Relaxed structures from a DFT study of gaseous BH2(CO); name: carbonyldihydridoboron

They can include metastable forms and fragments. An ion may have rearranged or come apart. Learned potentials proposed many of the starting structures.

The neutral form of BH2(CO) (1 B, 1 C, 2 H and 1 O atoms, doublet), relaxed in ωB97X-D3(BJ):
5
pbc="F F F"
B -0.559 0.017 -0.232
H -1.458 0.106 0.542
H -0.651 -0.042 -1.417
C 0.804 -0.024 0.333
O 1.865 -0.057 0.773

The cation of BH2(CO) (1 B, 1 C, 2 H and 1 O atoms, charge +1, singlet), relaxed in ωB97X-D3(BJ):
5
pbc="F F F"
B -0.627 0.02 -0.286
H -1.503 0.092 0.503
H -0.608 -0.025 -1.466
C 0.865 -0.027 0.395
O 1.872 -0.059 0.855

The anion of BH2(CO) (1 B, 1 C, 2 H and 1 O atoms, charge -1, singlet), relaxed in ωB97X-D3(BJ):
5
pbc="F F F"
B -0.481 0.23 -0.23
H -1.419 0.439 0.503
H -0.494 0.475 -1.413
C 0.703 -0.336 0.334
O 1.692 -0.809 0.806
